Relaxed point defects in SnTe (Pnma)

Each is one defect in a periodic cell, named by the atoms that it adds and removes. Nearby atoms may have rearranged, and its site needn't be the most stable one. Unless it was free, the lattice is the bulk crystal's, which may come from another functional.

One Te vacancy (Sn24Te23, charge -2), relaxed in r2SCAN+rVV10:
47
Lattice="0 0 9.4955 12.2552 0 0 0 13.2855 0" pbc="T T T"
Te 4.454 9.796 0.101
Sn 1.459 1.059 0.425
Sn 1.518 5.531 0.353
Sn 1.563 9.924 0.374
Sn 7.533 1.056 1.939
Sn 7.555 5.508 1.935
Sn 7.591 9.965 1.93
Te 10.465 1.126 2.269
Te 10.5 5.596 2.257
Te 10.52 9.983 2.335
Te 1.763 3.261 2.382
Te 1.702 7.675 2.393
Sn 4.548 12.208 2.421
Te 1.661 12.06 2.454
Sn 4.642 7.737 2.62
Sn 4.665 3.237 2.799
Sn 10.849 3.352 4.22
Sn 10.793 7.735 4.35
Sn 10.759 12.165 4.345
Te 4.524 9.94 4.634
Te 4.323 0.989 4.686
Te 7.924 3.311 4.677
Te 7.866 7.748 4.704
Te 7.837 12.229 4.685
Te 4.465 5.417 4.785
Sn 1.427 1.087 5.141
Sn 1.565 5.501 5.164
Sn 1.685 10.061 5.238
Sn 7.536 5.459 6.677
Sn 7.569 9.95 6.691
Sn 7.524 1.088 6.755
Te 10.511 5.512 7.047
Te 10.523 10.024 7
Te 10.472 1.13 7.053
Te 1.735 3.239 7.127
Te 1.776 7.679 7.199
Te 1.917 12.254 7.234
Sn 4.647 2.958 7.489
Sn 4.699 7.658 7.567
Sn 4.179 0.278 8.894
Sn 10.813 7.738 8.973
Sn 10.851 3.226 9.107
Sn 10.894 12.246 9.052
Te 4.411 5.341 9.433
Te 7.889 7.781 9.422
Te 7.88 12.21 9.411
Te 7.86 3.301 9.451

One Te vacancy (Sn24Te23, charge -1, atomic moments summing to 0.5 μB), relaxed in r2SCAN+rVV10:
47
Lattice="0 0 9.4955 12.2552 0 0 0 13.2855 0" pbc="T T T"
Sn 1.554 5.488 0.34
Sn 1.557 9.912 0.392
Sn 1.432 0.941 0.524
Sn 7.57 5.51 1.938
Sn 7.597 9.952 1.917
Sn 7.553 1.08 1.958
Te 10.477 1.125 2.269
Te 10.519 5.577 2.254
Te 10.526 9.988 2.296
Te 1.792 3.228 2.358
Te 1.745 7.662 2.376
Te 1.652 12.023 2.529
Sn 4.661 7.786 2.647
Sn 4.541 12.172 2.64
Sn 4.7 3.247 2.793
Sn 10.829 3.329 4.231
Sn 10.826 7.736 4.304
Sn 10.745 12.153 4.321
Te 4.313 1.029 4.738
Te 7.905 3.311 4.683
Te 4.475 5.484 4.726
Te 7.901 7.759 4.68
Te 4.491 9.946 4.709
Te 7.82 12.223 4.669
Sn 1.396 1.108 5.14
Sn 1.579 5.477 5.196
Sn 1.611 9.987 5.235
Sn 7.581 1.067 6.737
Sn 7.592 5.489 6.674
Sn 7.571 9.936 6.676
Te 10.505 1.133 7.049
Te 10.548 5.519 7.037
Te 10.509 10.015 7.013
Te 1.853 3.215 7.167
Te 1.771 7.669 7.213
Te 1.772 12.228 7.167
Sn 4.778 3.003 7.437
Sn 4.696 7.731 7.594
Sn 4.059 0.183 8.733
Sn 10.787 7.732 9
Sn 10.797 12.21 9.049
Sn 10.831 3.256 9.097
Te 7.877 3.322 9.448
Te 4.453 5.37 9.423
Te 7.863 7.772 9.424
Te 7.804 12.228 9.409
Te 4.431 10.021 9.482

Te in place of one Sn atom (Sn23Te25, charge +2), relaxed in r2SCAN+rVV10:
48
Lattice="0 0 9.4955 12.2552 0 0 0 13.2855 0" pbc="T T T"
Te 4.531 0.986 0.01
Te 4.317 9.887 0.02
Te 4.412 5.499 0.051
Sn 1.488 5.612 0.362
Sn 1.381 9.914 0.464
Te 1.813 1.141 0.593
Sn 7.643 5.564 1.947
Sn 7.569 9.972 1.924
Sn 7.763 1.128 2.007
Te 10.668 1.159 2.252
Te 10.561 5.587 2.276
Te 10.496 10.034 2.26
Te 1.777 3.331 2.43
Te 1.712 7.689 2.482
Te 1.788 12.106 2.512
Sn 4.773 3.291 2.846
Sn 4.644 7.701 2.779
Sn 4.819 12.157 2.9
Sn 10.755 3.326 4.295
Sn 10.747 7.775 4.274
Sn 10.767 12.186 4.273
Te 7.823 3.377 4.653
Te 7.826 7.811 4.661
Te 7.84 12.241 4.691
Te 4.335 1.065 4.829
Te 4.348 5.454 4.79
Te 4.423 9.91 4.839
Sn 1.506 9.993 5.187
Sn 1.382 1.113 5.27
Sn 1.42 5.49 5.282
Sn 7.587 1.134 6.67
Sn 7.605 5.564 6.656
Sn 7.62 9.961 6.689
Te 10.505 1.179 7.023
Te 10.52 5.598 7.005
Te 10.524 10.021 7.016
Te 1.706 7.719 7.171
Te 1.619 12.146 7.237
Te 1.752 3.238 7.32
Sn 4.537 12.012 7.412
Sn 4.726 3.362 7.495
Sn 4.689 7.723 7.552
Sn 10.721 3.364 9.023
Sn 10.749 7.771 9.021
Sn 10.641 12.189 9.043
Te 7.828 7.807 9.421
Te 7.73 12.261 9.436
Te 7.814 3.372 9.46

Te in place of one Sn atom (Sn23Te25, charge +1, atomic moments summing to 0.6 μB), relaxed in r2SCAN+rVV10:
48
Lattice="0 0 9.4955 12.2552 0 0 0 13.2855 0" pbc="T T T"
Te 4.405 1.017 0.037
Te 4.351 9.898 0.037
Te 4.441 5.425 0.08
Sn 1.519 5.588 0.338
Sn 1.42 9.936 0.511
Te 1.7 1.277 0.591
Sn 7.637 5.569 1.931
Sn 7.54 9.995 1.908
Sn 7.737 1.141 1.999
Te 10.475 10.046 2.237
Te 10.645 1.178 2.254
Te 10.553 5.609 2.258
Te 1.735 7.655 2.437
Te 1.763 3.344 2.512
Te 1.723 11.888 2.723
Sn 4.766 3.28 2.845
Sn 4.663 7.695 2.796
Sn 4.679 12.071 2.898
Sn 10.773 7.801 4.245
Sn 10.751 3.355 4.283
Sn 10.773 12.197 4.257
Te 7.821 3.389 4.656
Te 7.848 7.821 4.664
Te 7.836 12.25 4.675
Te 4.396 1.02 4.824
Te 4.392 5.459 4.789
Te 4.436 9.828 4.907
Sn 1.462 1.108 5.164
Sn 1.461 5.539 5.242
Sn 1.503 9.984 5.184
Sn 7.595 1.14 6.669
Sn 7.609 5.583 6.661
Sn 7.611 9.979 6.68
Te 10.518 1.187 7.005
Te 10.53 5.617 6.987
Te 10.518 10.036 7.016
Te 1.769 3.287 7.153
Te 1.627 12.157 7.22
Te 1.707 7.645 7.288
Sn 4.706 3.326 7.487
Sn 4.534 12.051 7.453
Sn 4.66 7.699 7.586
Sn 10.778 3.381 8.99
Sn 10.754 7.788 9.012
Sn 10.658 12.205 9.032
Te 7.827 7.816 9.409
Te 7.734 12.283 9.427
Te 7.86 3.378 9.452

Sn in place of one Te atom (Sn25Te23, charge -2), relaxed in r2SCAN+rVV10:
48
Lattice="0 0 9.4955 12.2552 0 0 0 13.2855 0" pbc="T T T"
Te 4.408 5.53 0
Te 4.402 9.881 0.011
Sn 4.434 1.05 0.221
Sn 1.519 1.115 0.423
Sn 1.483 5.55 0.419
Sn 1.495 9.943 0.406
Sn 7.356 1.132 1.845
Sn 7.585 5.551 1.983
Sn 7.537 9.97 1.977
Te 10.429 1.143 2.266
Te 10.509 5.601 2.319
Te 10.477 9.996 2.327
Te 1.741 7.702 2.429
Te 1.66 12.111 2.433
Te 1.629 3.314 2.466
Sn 4.543 3.233 2.585
Sn 4.584 12.287 2.614
Sn 4.68 7.709 2.839
Sn 10.774 3.31 4.263
Sn 10.793 12.212 4.28
Sn 10.776 7.758 4.36
Te 4.415 1.083 4.695
Te 7.846 3.365 4.672
Te 7.854 7.811 4.74
Te 7.871 12.216 4.745
Te 4.418 5.449 4.77
Te 4.402 9.904 4.782
Sn 1.515 1.094 5.192
Sn 1.534 5.471 5.184
Sn 1.494 9.98 5.182
Sn 7.55 1.12 6.692
Sn 7.513 5.498 6.693
Sn 7.57 10.031 6.76
Te 10.511 1.148 7.039
Te 10.488 5.55 7.054
Te 10.524 10.032 7.055
Te 1.841 3.243 7.187
Te 1.695 7.702 7.189
Te 1.847 12.141 7.181
Sn 4.613 7.792 7.38
Sn 4.814 3.204 7.739
Sn 4.797 12.262 7.716
Sn 10.788 7.75 9.024
Sn 10.923 3.249 9.065
Sn 10.876 12.251 9.071
Te 7.905 12.216 9.441
Te 7.945 3.382 9.469
Te 7.868 7.797 9.47

Sn in place of one Te atom (Sn25Te23, charge -1, atomic moments summing to 0.6 μB), relaxed in r2SCAN+rVV10:
48
Lattice="0 0 9.4955 12.2552 0 0 0 13.2855 0" pbc="T T T"
Te 4.408 5.539 0.022
Te 4.405 9.886 0.044
Sn 4.318 1.062 0.141
Sn 1.472 5.56 0.41
Sn 1.486 9.92 0.431
Sn 1.4 1.089 0.54
Sn 7.534 1.119 1.935
Sn 7.58 5.574 1.964
Sn 7.55 9.952 1.953
Te 10.48 1.157 2.279
Te 10.51 5.598 2.297
Te 10.488 10 2.292
Te 1.727 7.698 2.447
Te 1.63 3.328 2.463
Te 1.635 12.083 2.481
Sn 4.533 3.212 2.601
Sn 4.541 12.284 2.643
Sn 4.664 7.716 2.827
Sn 10.777 3.342 4.289
Sn 10.788 7.76 4.317
Sn 10.771 12.189 4.284
Te 4.397 1.081 4.71
Te 7.848 3.352 4.652
Te 4.462 5.438 4.747
Te 7.858 7.803 4.701
Te 7.84 12.232 4.688
Te 4.422 9.935 4.754
Sn 1.502 1.099 5.244
Sn 1.571 5.45 5.225
Sn 1.518 9.998 5.203
Sn 7.563 1.122 6.671
Sn 7.507 5.504 6.667
Sn 7.57 10.004 6.699
Te 10.516 1.151 7.036
Te 10.498 5.561 7.013
Te 10.526 10.03 7.027
Te 1.911 3.226 7.236
Te 1.719 7.698 7.19
Te 1.858 12.153 7.213
Sn 4.634 7.782 7.446
Sn 4.894 3.25 7.733
Sn 4.83 12.216 7.709
Sn 10.848 3.314 9.026
Sn 10.78 7.754 9.005
Sn 10.826 12.211 9.043
Te 7.864 7.798 9.427
Te 7.868 12.23 9.446
Te 7.904 3.377 9.48
